Relaxed structures from a DFT study of interstitial F at the 30° Shockley partial in Ge (Fd-3m)

They can include metastable forms and reference structures, such as a clean host or a free molecule. Learned potentials proposed many of the starting structures, and made any amorphous part.

The defect in the dipole's cell (FGe576), relaxed in r2SCAN:
577
Lattice="21.4749 -19.7064 0.976 20.3655 19.7064 -0.8394 0 0 16.0607" pbc="T T T"
Ge 12.513 9.423 -0.337
Ge 28.771 10.253 -0.281
Ge 17.223 6.146 -0.164
Ge 26.496 6.959 -0.191
Ge 19.522 9.419 -0.152
Ge 26.472 9.41 -0.2
Ge 14.851 10.239 -0.216
Ge 14.87 12.709 -0.183
Ge 21.945 2.86 -0.055
Ge 17.28 3.686 -0.095
Ge 24.249 3.683 -0.083
Ge 24.189 6.138 -0.139
Ge 19.545 6.959 -0.137
Ge 21.843 10.234 -0.148
Ge 21.849 12.694 -0.117
Ge 17.21 13.523 -0.127
Ge 24.165 13.513 -0.146
Ge 24.203 15.971 -0.077
Ge 17.272 15.987 -0.038
Ge 19.614 16.807 -0.024
Ge 19.748 -0.416 0.086
Ge 15.2 0.405 0.072
Ge 22.048 0.403 0.062
Ge 12.934 -0.429 0.153
Ge 12.969 -2.9 0.286
Ge 26.895 -2.871 0.255
Ge 29.317 -6.967 0.424
Ge 10.746 -6.302 0.46
Ge 31.647 -6.124 0.544
Ge 10.74 -3.895 0.458
Ge 31.614 -3.646 0.467
Ge 8.409 -7.022 0.583
Ge 6.14 -2.895 0.7
Ge 33.901 -2.701 0.698
Ge 6.204 -0.409 0.876
Ge 3.947 0.428 0.977
Ge 41.293 -0.426 1.113
Ge 39.007 0.414 1.179
Ge 4.233 2.886 1.205
Ge 6.601 3.687 1.282
Ge 34.292 -0.355 1.391
Ge 6.648 6.154 1.369
Ge 34.569 3.765 1.502
Ge 34.586 6.204 1.545
Ge 8.997 6.94 1.581
Ge 11.348 10.265 1.645
Ge 32.259 3.002 1.724
Ge 13.711 6.137 1.746
Ge 29.96 7.01 1.673
Ge 29.943 9.449 1.695
Ge 9.6 -0.653 1.792
Ge 11.434 2.811 1.753
Ge 13.755 3.671 1.831
Ge 27.669 6.151 1.804
Ge 16.04 6.959 1.827
Ge 16.026 9.424 1.805
Ge 25.313 10.226 1.817
Ge 25.311 12.677 1.842
Ge 18.459 2.862 1.937
Ge 25.423 2.863 1.924
Ge 20.772 3.679 1.941
Ge 27.718 3.696 1.858
Ge 20.712 6.137 1.881
Ge 23.026 6.954 1.87
Ge 23.001 9.41 1.856
Ge 18.354 10.239 1.852
Ge 18.368 12.703 1.883
Ge 20.696 13.518 1.899
Ge 30.114 -0.403 2.012
Ge 25.561 0.405 2.013
Ge 20.75 15.979 1.976
Ge 23.073 16.806 1.955
Ge 16.287 -0.419 2.133
Ge 23.258 -0.418 2.058
Ge 11.748 0.384 2.134
Ge 18.588 0.407 2.091
Ge 18.765 -16.817 2.199
Ge 21.086 -15.987 2.175
Ge 21.07 -3.689 2.209
Ge 16.422 -2.876 2.225
Ge 23.383 -2.873 2.211
Ge 21.14 -13.527 2.252
Ge 16.527 -12.687 2.31
Ge 23.465 -12.709 2.266
Ge 16.527 -10.237 2.336
Ge 23.482 -10.246 2.298
Ge 18.838 -9.42 2.295
Ge 25.81 -9.433 2.345
Ge 18.815 -6.964 2.281
Ge 25.799 -6.968 2.324
Ge 14.173 -6.165 2.348
Ge 21.128 -6.147 2.269
Ge 14.128 -3.71 2.292
Ge 28.078 -3.68 2.318
Ge 28.127 -6.148 2.404
Ge 9.581 -3.009 2.432
Ge 30.399 -2.834 2.405
Ge 32.255 0.648 2.364
Ge 30.493 -10.281 2.51
Ge 11.896 -9.461 2.458
Ge 11.881 -7.022 2.48
Ge 32.852 -6.959 2.576
Ge 7.253 -6.217 2.61
Ge 7.276 -3.778 2.653
Ge 35.18 -3.651 2.741
Ge 35.189 -6.129 2.78
Ge 7.579 0.376 2.801
Ge 37.568 -2.903 2.944
Ge 2.832 -0.427 2.977
Ge 0.548 0.415 3.041
Ge 37.898 -0.446 3.182
Ge 35.653 0.418 3.306
Ge 7.801 2.824 3.271
Ge 35.706 2.896 3.466
Ge 10.176 6.081 3.624
Ge 33.431 7.012 3.571
Ge 10.172 3.584 3.686
Ge 31.103 3.888 3.697
Ge 31.093 6.294 3.696
Ge 12.512 6.937 3.727
Ge 12.516 9.42 3.68
Ge 28.788 10.236 3.733
Ge 26.507 6.965 3.82
Ge 26.478 9.417 3.814
Ge 14.85 10.245 3.8
Ge 14.864 12.719 3.82
Ge 14.949 2.854 3.883
Ge 28.876 2.884 3.864
Ge 17.273 3.678 3.922
Ge 24.257 3.68 3.929
Ge 17.217 6.139 3.852
Ge 24.2 6.138 3.874
Ge 19.54 6.956 3.879
Ge 19.522 9.417 3.861
Ge 21.843 10.234 3.866
Ge 21.856 12.695 3.895
Ge 17.205 13.522 3.894
Ge 24.176 13.514 3.867
Ge 24.225 15.974 3.932
Ge 28.918 0.411 3.989
Ge 21.953 2.862 3.958
Ge 17.258 15.987 3.97
Ge 19.599 16.807 3.997
Ge 19.797 -0.413 4.087
Ge 26.649 -0.416 4.075
Ge 15.074 0.401 4.121
Ge 22.097 0.406 4.063
Ge 22.221 -16.818 4.176
Ge 17.639 -15.973 4.231
Ge 24.559 -15.988 4.196
Ge 17.595 -3.695 4.233
Ge 24.558 -3.695 4.246
Ge 19.898 -2.87 4.205
Ge 12.766 -0.455 4.232
Ge 17.676 -13.518 4.299
Ge 24.621 -13.526 4.277
Ge 19.99 -12.699 4.269
Ge 26.96 -12.714 4.342
Ge 19.997 -10.241 4.3
Ge 22.316 -9.425 4.302
Ge 15.346 -6.971 4.343
Ge 22.295 -6.966 4.287
Ge 24.616 -6.154 4.315
Ge 17.652 -6.15 4.289
Ge 12.97 -2.903 4.308
Ge 26.872 -2.866 4.285
Ge 13.068 -10.264 4.435
Ge 26.988 -10.244 4.367
Ge 15.368 -9.422 4.353
Ge 29.337 -6.947 4.438
Ge 29.327 -9.431 4.488
Ge 10.699 -6.173 4.484
Ge 31.676 -6.094 4.535
Ge 10.681 -3.71 4.49
Ge 31.699 -3.598 4.472
Ge 8.405 -7.022 4.6
Ge 6.184 -2.925 4.705
Ge 34.103 -2.863 4.826
Ge 6.402 -0.458 4.822
Ge 4.1 0.408 4.94
Ge 32.317 0.64 4.926
Ge 41.232 -0.428 5.175
Ge 38.946 0.412 5.249
Ge 4.257 2.877 5.208
Ge 34.451 -0.43 5.265
Ge 6.617 3.68 5.276
Ge 6.659 6.151 5.373
Ge 34.588 3.783 5.487
Ge 32.294 2.991 5.605
Ge 34.592 6.217 5.557
Ge 9.004 6.941 5.59
Ge 29.954 7.018 5.742
Ge 29.942 9.455 5.739
Ge 11.347 10.274 5.656
Ge 11.404 2.793 5.783
Ge 13.701 6.123 5.767
Ge 27.662 6.154 5.826
Ge 16.033 6.95 5.843
Ge 16.025 9.416 5.817
Ge 25.312 10.223 5.832
Ge 30.271 -0.368 5.924
Ge 18.464 2.864 5.949
Ge 25.417 2.866 5.949
Ge 13.738 3.651 5.852
Ge 27.71 3.699 5.868
Ge 20.715 6.139 5.893
Ge 23.028 6.953 5.88
Ge 23 9.409 5.869
Ge 18.355 10.233 5.866
Ge 18.374 12.696 5.893
Ge 25.306 12.673 5.864
Ge 20.702 13.516 5.91
Ge 20.775 3.681 5.953
Ge 20.76 15.976 5.982
Ge 23.085 16.807 5.96
Ge 16.325 -0.421 6.098
Ge 23.229 -0.418 6.107
Ge 18.616 0.408 6.072
Ge 25.521 0.409 6.079
Ge 18.756 -16.819 6.223
Ge 21.079 -15.985 6.198
Ge 21.065 -3.69 6.228
Ge 16.426 -2.877 6.231
Ge 23.376 -2.874 6.232
Ge 21.136 -13.525 6.271
Ge 16.533 -12.682 6.32
Ge 23.462 -12.702 6.285
Ge 23.484 -10.239 6.314
Ge 18.839 -9.418 6.312
Ge 18.812 -6.963 6.301
Ge 25.809 -6.958 6.337
Ge 21.125 -6.147 6.288
Ge 14.134 -3.713 6.312
Ge 28.108 -3.66 6.326
Ge 11.575 0.357 6.256
Ge 16.528 -10.233 6.351
Ge 11.896 -9.463 6.446
Ge 25.815 -9.425 6.362
Ge 11.885 -7.026 6.443
Ge 14.178 -6.168 6.355
Ge 28.142 -6.133 6.414
Ge 30.444 -2.805 6.395
Ge 30.495 -10.279 6.524
Ge 32.838 -6.945 6.59
Ge 7.246 -6.223 6.631
Ge 9.548 -2.999 6.581
Ge 7.253 -3.786 6.702
Ge 35.183 -6.153 6.802
Ge 35.217 -3.68 6.882
Ge 2.904 -0.425 6.934
Ge 7.393 0.414 6.925
Ge 37.582 -2.887 6.968
Ge 0.618 0.416 7.01
Ge 37.741 -0.417 7.241
Ge 9.53 -0.646 7.256
Ge 7.765 2.847 7.305
Ge 35.435 0.443 7.367
Ge 35.655 2.911 7.481
Ge 10.167 6.086 7.643
Ge 33.433 7.014 7.587
Ge 10.154 3.592 7.707
Ge 31.16 3.701 7.694
Ge 31.139 6.163 7.7
Ge 12.505 6.94 7.742
Ge 12.513 9.424 7.692
Ge 26.495 6.96 7.839
Ge 26.471 9.411 7.83
Ge 14.853 10.236 7.811
Ge 28.77 10.254 7.75
Ge 14.876 12.707 7.835
Ge 14.965 2.853 7.896
Ge 28.872 2.888 7.873
Ge 17.28 3.685 7.936
Ge 24.248 3.684 7.948
Ge 17.224 6.145 7.866
Ge 24.189 6.139 7.892
Ge 19.546 6.959 7.894
Ge 19.523 9.419 7.879
Ge 21.844 10.233 7.882
Ge 21.849 12.693 7.913
Ge 17.216 13.518 7.902
Ge 24.165 13.512 7.885
Ge 29.081 0.44 7.952
Ge 21.944 2.86 7.975
Ge 17.278 15.981 7.983
Ge 24.204 15.971 7.953
Ge 19.618 16.807 8.004
Ge 19.747 -0.416 8.115
Ge 26.77 -0.412 8.058
Ge 15.2 0.404 8.103
Ge 22.046 0.404 8.091
Ge 22.238 -16.817 8.183
Ge 17.614 -15.986 8.25
Ge 24.574 -15.989 8.2
Ge 17.584 -3.692 8.25
Ge 19.887 -2.872 8.221
Ge 12.935 -0.429 8.184
Ge 17.663 -13.525 8.316
Ge 24.629 -13.527 8.285
Ge 19.981 -12.705 8.286
Ge 19.996 -10.244 8.315
Ge 22.316 -9.425 8.318
Ge 22.301 -6.964 8.301
Ge 17.64 -6.149 8.307
Ge 24.624 -6.149 8.328
Ge 24.57 -3.688 8.257
Ge 12.969 -2.9 8.317
Ge 26.895 -2.865 8.295
Ge 26.968 -12.721 8.351
Ge 26.99 -10.249 8.38
Ge 15.361 -9.428 8.369
Ge 15.334 -6.977 8.362
Ge 13.05 -10.245 8.451
Ge 29.327 -9.431 8.502
Ge 29.331 -6.946 8.456
Ge 10.746 -6.302 8.491
Ge 10.739 -3.895 8.489
Ge 31.669 -3.59 8.498
Ge 8.408 -7.021 8.614
Ge 31.666 -6.088 8.558
Ge 6.141 -2.895 8.73
Ge 34.044 -2.831 8.896
Ge 6.206 -0.409 8.906
Ge 3.949 0.429 9.007
Ge 41.295 -0.426 9.141
Ge 39.01 0.415 9.205
Ge 4.234 2.887 9.235
Ge 6.603 3.689 9.312
Ge 34.273 -0.386 9.395
Ge 6.649 6.156 9.399
Ge 34.565 3.765 9.533
Ge 34.585 6.205 9.574
Ge 8.998 6.941 9.61
Ge 29.959 7.011 9.705
Ge 29.942 9.45 9.726
Ge 11.347 10.272 9.671
Ge 9.6 -0.653 9.823
Ge 11.435 2.811 9.783
Ge 32.26 2.995 9.751
Ge 13.711 6.137 9.776
Ge 27.668 6.152 9.835
Ge 16.026 9.425 9.835
Ge 25.313 10.226 9.847
Ge 13.755 3.671 9.861
Ge 27.716 3.697 9.891
Ge 20.712 6.138 9.912
Ge 16.04 6.96 9.857
Ge 23.026 6.954 9.901
Ge 23.001 9.41 9.887
Ge 18.355 10.239 9.882
Ge 18.369 12.702 9.916
Ge 25.311 12.677 9.873
Ge 20.696 13.518 9.93
Ge 25.554 0.407 10.045
Ge 18.459 2.862 9.968
Ge 25.421 2.864 9.955
Ge 20.772 3.68 9.972
Ge 20.751 15.978 10.007
Ge 23.073 16.806 9.984
Ge 23.254 -0.417 10.088
Ge 30.095 -0.393 10.053
Ge 18.588 0.407 10.121
Ge 18.765 -16.818 10.229
Ge 21.087 -15.987 10.204
Ge 21.067 -3.69 10.237
Ge 23.379 -2.873 10.24
Ge 16.288 -0.419 10.164
Ge 11.749 0.384 10.164
Ge 21.14 -13.528 10.282
Ge 16.526 -12.689 10.34
Ge 23.466 -12.709 10.296
Ge 23.483 -10.246 10.328
Ge 18.837 -9.42 10.325
Ge 18.814 -6.965 10.311
Ge 21.127 -6.147 10.299
Ge 14.128 -3.71 10.322
Ge 28.088 -3.679 10.348
Ge 16.421 -2.876 10.256
Ge 16.526 -10.238 10.366
Ge 25.812 -9.432 10.375
Ge 25.802 -6.967 10.354
Ge 14.172 -6.165 10.378
Ge 28.13 -6.145 10.436
Ge 30.41 -2.822 10.436
Ge 32.247 0.642 10.398
Ge 30.494 -10.278 10.541
Ge 11.895 -9.459 10.489
Ge 11.88 -7.021 10.511
Ge 9.581 -3.009 10.463
Ge 32.842 -6.948 10.604
Ge 7.253 -6.217 10.641
Ge 7.276 -3.778 10.684
Ge 35.192 -6.16 10.807
Ge 7.579 0.376 10.832
Ge 35.23 -3.693 10.89
Ge 37.601 -2.895 10.972
Ge 2.832 -0.427 11.006
Ge 0.547 0.415 11.07
Ge 37.889 -0.436 11.203
Ge 35.63 0.388 11.337
Ge 7.801 2.824 11.301
Ge 35.701 2.875 11.483
Ge 33.43 7.01 11.601
Ge 10.172 3.585 11.716
Ge 31.102 3.88 11.726
Ge 10.176 6.081 11.654
Ge 31.093 6.287 11.724
Ge 12.513 9.424 11.71
Ge 12.511 6.939 11.756
Ge 26.477 9.417 11.844
Ge 14.849 10.243 11.83
Ge 28.788 10.237 11.764
Ge 14.95 2.854 11.914
Ge 28.872 2.881 11.895
Ge 17.216 6.14 11.883
Ge 24.2 6.138 11.905
Ge 19.54 6.956 11.91
Ge 26.507 6.965 11.852
Ge 19.521 9.418 11.893
Ge 21.842 10.235 11.897
Ge 14.864 12.716 11.861
Ge 21.856 12.696 11.926
Ge 17.206 13.522 11.926
Ge 24.175 13.514 11.897
Ge 28.91 0.41 12.041
Ge 21.953 2.862 11.989
Ge 17.272 3.679 11.953
Ge 24.257 3.681 11.962
Ge 17.26 15.986 12.013
Ge 24.224 15.974 11.963
Ge 19.6 16.807 12.028
Ge 19.797 -0.414 12.118
Ge 26.642 -0.418 12.104
Ge 22.096 0.405 12.095
Ge 22.22 -16.818 12.206
Ge 24.559 -15.988 12.226
Ge 19.898 -2.871 12.235
Ge 15.075 0.401 12.152
Ge 17.633 -15.982 12.259
Ge 17.673 -13.525 12.329
Ge 24.621 -13.526 12.307
Ge 19.987 -12.703 12.298
Ge 19.995 -10.244 12.329
Ge 22.314 -9.428 12.332
Ge 22.294 -6.968 12.316
Ge 17.652 -6.15 12.32
Ge 24.615 -6.156 12.344
Ge 17.595 -3.695 12.263
Ge 24.555 -3.697 12.27
Ge 12.97 -2.903 12.339
Ge 26.867 -2.868 12.311
Ge 12.767 -0.455 12.262
Ge 26.96 -12.715 12.372
Ge 26.987 -10.245 12.397
Ge 15.367 -9.423 12.383
Ge 15.345 -6.972 12.373
Ge 13.068 -10.265 12.465
Ge 29.326 -9.432 12.519
Ge 29.335 -6.949 12.471
Ge 10.699 -6.173 12.515
Ge 10.682 -3.71 12.521
Ge 31.687 -3.598 12.515
Ge 8.405 -7.022 12.63
Ge 31.672 -6.091 12.571
Ge 6.183 -2.925 12.736
Ge 34.075 -2.851 12.893
Ge 6.401 -0.458 12.853
Ge 4.098 0.407 12.971
Ge 32.312 0.624 12.96
Ge 41.227 -0.427 13.201
Ge 4.255 2.876 13.238
Ge 34.431 -0.436 13.325
Ge 38.94 0.411 13.278
Ge 6.616 3.679 13.306
Ge 6.658 6.149 13.403
Ge 34.589 3.771 13.51
Ge 32.294 2.978 13.631
Ge 34.592 6.208 13.583
Ge 9.003 6.939 13.62
Ge 11.345 10.273 13.687
Ge 11.403 2.793 13.813
Ge 13.7 6.125 13.796
Ge 29.955 7.015 13.771
Ge 16.023 9.419 13.849
Ge 29.943 9.452 13.768
Ge 13.737 3.653 13.882
Ge 27.711 3.699 13.9
Ge 20.715 6.138 13.923
Ge 27.663 6.154 13.857
Ge 16.032 6.952 13.873
Ge 23.028 6.953 13.911
Ge 22.999 9.409 13.9
Ge 18.354 10.234 13.897
Ge 25.311 10.223 13.863
Ge 18.372 12.697 13.928
Ge 25.305 12.673 13.894
Ge 20.7 13.517 13.941
Ge 30.279 -0.388 13.957
Ge 18.464 2.864 13.979
Ge 25.418 2.864 13.979
Ge 20.776 3.681 13.984
Ge 20.758 15.977 14.015
Ge 23.083 16.807 13.99
Ge 16.325 -0.421 14.129
Ge 23.23 -0.419 14.138
Ge 18.616 0.408 14.103
Ge 25.522 0.407 14.112
Ge 21.077 -15.987 14.227
Ge 18.754 -16.82 14.253
Ge 21.134 -13.527 14.301
Ge 16.532 -12.686 14.35
Ge 23.459 -12.705 14.314
Ge 23.481 -10.243 14.344
Ge 18.839 -9.419 14.342
Ge 18.812 -6.964 14.331
Ge 21.125 -6.148 14.318
Ge 14.134 -3.714 14.343
Ge 21.066 -3.691 14.257
Ge 28.103 -3.667 14.341
Ge 16.427 -2.877 14.262
Ge 23.378 -2.875 14.261
Ge 11.574 0.358 14.286
Ge 16.528 -10.235 14.38
Ge 25.811 -9.43 14.392
Ge 25.804 -6.965 14.367
Ge 14.178 -6.168 14.386
Ge 28.132 -6.138 14.444
Ge 30.432 -2.819 14.444
Ge 11.897 -9.465 14.476
Ge 11.885 -7.027 14.474
Ge 30.494 -10.282 14.555
Ge 32.832 -6.948 14.628
Ge 9.548 -2.998 14.612
Ge 7.245 -6.223 14.662
Ge 7.253 -3.786 14.733
Ge 35.179 -6.155 14.842
Ge 35.215 -3.688 14.916
Ge 37.575 -2.885 15.005
Ge 2.899 -0.424 14.964
Ge 0.612 0.415 15.04
Ge 7.392 0.414 14.955
F 32.912 -1.476 15.304
Ge 9.529 -0.646 15.286
Ge 37.738 -0.411 15.273
Ge 7.764 2.847 15.335
Ge 35.439 0.456 15.406
Ge 35.664 2.918 15.509
Ge 33.435 7.009 15.615
Ge 10.154 3.592 15.738
Ge 31.163 3.697 15.722
Ge 10.167 6.085 15.674
Ge 31.141 6.159 15.729
Ge 12.505 6.939 15.772
Ge 14.964 2.854 15.926
Ge 28.875 2.884 15.903
Ge 29.09 0.436 15.976
Ge 26.778 -0.416 16.087
Ge 22.234 -16.819 16.213
Ge 24.57 -15.992 16.23
Ge 17.617 -15.979 16.28
Ge 17.666 -13.521 16.347
Ge 24.625 -13.531 16.315
Ge 19.983 -12.702 16.317
Ge 19.997 -10.243 16.346
Ge 22.316 -9.425 16.349
Ge 22.301 -6.964 16.331
Ge 17.641 -6.15 16.337
Ge 17.586 -3.692 16.28
Ge 24.571 -3.688 16.287
Ge 19.89 -2.872 16.252
Ge 26.964 -12.728 16.382
Ge 26.983 -10.258 16.41
Ge 15.362 -9.429 16.399
Ge 15.334 -6.977 16.392
Ge 24.623 -6.149 16.358
Ge 13.051 -10.249 16.481
Ge 29.316 -9.445 16.533
